Relaxed structures from a DFT study of SiCl4 adsorbed on bare zinc-blende ZnS(110)

They can include metastable forms and reference structures, such as a clean host or a free molecule. Learned potentials proposed many of the starting structures, and made any amorphous part.

A slab (Cl4S30SiZn30), relaxed in r2SCAN+rVV10 with the first 24 atoms held:
65
Lattice="11.3905 0 0 0 10.7391 0 0 0 29" pbc="T T F"
S 1.899 3.935 5
S 5.695 3.935 5.001
S 9.492 3.935 5
S 1.899 9.304 5
S 5.695 9.304 5.001
S 9.492 9.304 5
Zn 0 5.002 5.55
Zn 3.797 5.002 5.551
Zn 7.594 5.002 5.551
Zn 0 10.371 5.551
Zn 3.797 10.371 5.551
Zn 7.594 10.371 5.551
S 0 1.351 7.039
S 3.797 1.351 7.039
S 7.594 1.351 7.039
Zn 1.899 2.704 6.959
Zn 5.695 2.704 6.959
Zn 9.492 2.704 6.959
S 0 6.721 7.039
S 3.797 6.72 7.039
S 7.594 6.72 7.039
Zn 1.899 8.074 6.959
Zn 5.695 8.073 6.959
Zn 9.492 8.074 6.959
Zn 0 0.003 8.934
Zn 3.797 0.003 8.94
Zn 7.594 0.003 8.94
S 1.896 3.997 8.935
S 5.695 3.999 8.935
S 9.495 3.997 8.935
Zn 0 5.368 8.932
Zn 3.794 5.359 8.924
Zn 7.597 5.359 8.924
S 1.898 9.38 8.93
S 5.695 9.38 8.921
S 9.493 9.38 8.93
S 3.803 1.342 10.842
S 7.588 1.343 10.842
S 0 1.351 10.835
S 0 6.728 10.821
S 3.787 6.728 10.801
S 7.604 6.728 10.801
Zn 1.906 2.696 10.908
Zn 5.695 2.705 10.914
Zn 9.485 2.696 10.908
Zn 1.898 8.088 10.904
Zn 5.695 8.065 10.87
Zn 9.493 8.088 10.904
Zn 0 5.008 12.301
Zn 3.784 5.026 12.294
Zn 7.606 5.026 12.294
Zn 0 10.367 12.319
Zn 3.813 10.398 12.389
Zn 7.578 10.398 12.389
S 5.696 3.987 12.846
S 5.695 9.247 12.838
S 1.899 3.944 12.862
S 9.492 3.944 12.862
S 1.899 9.302 12.869
S 9.492 9.303 12.869
Cl 4.011 1.356 14.705
Cl 7.379 1.356 14.707
Si 5.694 1.067 15.818
Cl 5.694 9.945 16.58
Cl 5.693 2.441 17.294

A slab (Cl4S30SiZn30), relaxed in r2SCAN+rVV10 with the first 24 atoms held:
65
Lattice="11.3905 0 0 0 10.7391 0 0 0 29" pbc="T T F"
S 1.899 3.935 5
S 5.695 3.935 5.001
S 9.492 3.935 5
S 1.899 9.304 5
S 5.695 9.304 5.001
S 9.492 9.304 5
Zn 0 5.002 5.55
Zn 3.797 5.002 5.551
Zn 7.594 5.002 5.551
Zn 0 10.371 5.551
Zn 3.797 10.371 5.551
Zn 7.594 10.371 5.551
S 0 1.351 7.039
S 3.797 1.351 7.039
S 7.594 1.351 7.039
Zn 1.899 2.704 6.959
Zn 5.695 2.704 6.959
Zn 9.492 2.704 6.959
S 0 6.721 7.039
S 3.797 6.72 7.039
S 7.594 6.72 7.039
Zn 1.899 8.074 6.959
Zn 5.695 8.073 6.959
Zn 9.492 8.074 6.959
S 1.9 4.01 8.93
S 5.694 4.01 8.93
S 9.492 4.011 8.921
Zn 0 5.373 8.939
Zn 3.797 5.373 8.935
Zn 7.594 5.372 8.94
S 1.901 9.367 8.935
S 5.693 9.366 8.935
S 9.492 9.369 8.934
Zn 0.003 10.729 8.924
Zn 3.797 10.737 8.933
Zn 7.591 10.729 8.924
S 0.01 1.358 10.802
S 3.797 1.358 10.822
S 7.584 1.358 10.802
S 3.797 6.72 10.835
S 7.6 6.712 10.842
S 11.384 6.712 10.841
Zn 1.899 2.719 10.904
Zn 5.695 2.719 10.904
Zn 9.492 2.695 10.87
Zn 1.891 8.065 10.908
Zn 5.703 8.065 10.908
Zn 9.492 8.074 10.914
Zn 3.797 4.997 12.319
Zn 0.013 10.395 12.294
Zn 3.797 10.377 12.301
Zn 7.581 10.395 12.294
Zn 7.609 5.028 12.389
Zn 11.375 5.028 12.389
S 9.492 3.877 12.837
S 9.492 9.356 12.846
S 1.898 3.933 12.869
S 5.695 3.933 12.869
S 1.898 9.313 12.862
S 5.696 9.313 12.862
Cl 7.806 6.722 14.707
Cl 11.174 6.724 14.704
Si 9.491 6.43 15.817
Cl 9.494 4.568 16.574
Cl 9.493 7.8 17.297

A slab (Cl4S30SiZn30), relaxed in r2SCAN+rVV10 with the first 24 atoms held:
65
Lattice="11.3905 0 0 0 10.7391 0 0 0 29" pbc="T T F"
S 1.899 3.935 5
S 5.695 3.935 5.001
S 9.492 3.935 5
S 1.899 9.304 5
S 5.695 9.304 5.001
S 9.492 9.304 5
Zn 0 5.002 5.55
Zn 3.797 5.002 5.551
Zn 7.594 5.002 5.551
Zn 0 10.371 5.551
Zn 3.797 10.371 5.551
Zn 7.594 10.371 5.551
S 0 1.351 7.039
S 3.797 1.351 7.039
S 7.594 1.351 7.039
Zn 1.899 2.704 6.959
Zn 5.695 2.704 6.959
Zn 9.492 2.704 6.959
S 0 6.721 7.039
S 3.797 6.72 7.039
S 7.594 6.72 7.039
Zn 1.899 8.074 6.959
Zn 5.695 8.073 6.959
Zn 9.492 8.074 6.959
Zn 0.016 0.008 8.932
Zn 3.803 0.021 8.947
S 1.908 3.998 8.929
S 5.691 3.999 8.93
S 9.493 3.99 8.937
Zn 0.006 5.339 8.915
Zn 7.591 5.346 8.926
Zn 3.803 5.374 8.938
S 1.906 9.387 8.933
S 5.69 9.383 8.918
S 9.49 9.4 8.921
Zn 7.568 0.016 8.963
Zn 9.488 7.952 10.726
S 3.801 1.373 10.84
S 11.378 1.367 10.827
S 0.033 6.719 10.782
S 3.824 6.744 10.815
S 7.581 6.698 10.82
S 7.585 1.318 10.861
Zn 1.901 2.734 10.922
Zn 5.729 2.728 10.922
Zn 9.437 2.713 10.938
Zn 1.926 8.076 10.89
Zn 5.731 8.126 10.898
Zn 3.809 5.03 12.31
Zn 0.172 10.441 12.306
Zn 3.831 10.394 12.322
Zn 7.611 5.037 12.411
Zn 11.377 5.082 12.384
S 9.507 9.377 12.683
Zn 7.279 0.156 12.861
S 9.512 3.939 12.862
S 1.9 3.979 12.857
S 5.692 3.963 12.873
S 1.951 9.285 12.886
S 5.684 9.286 12.864
Cl 11.244 6.901 14.449
Si 9.646 8.193 14.439
Cl 7.957 7.06 14.606
Cl 7.753 1.241 14.658
Cl 9.851 9.364 16.055
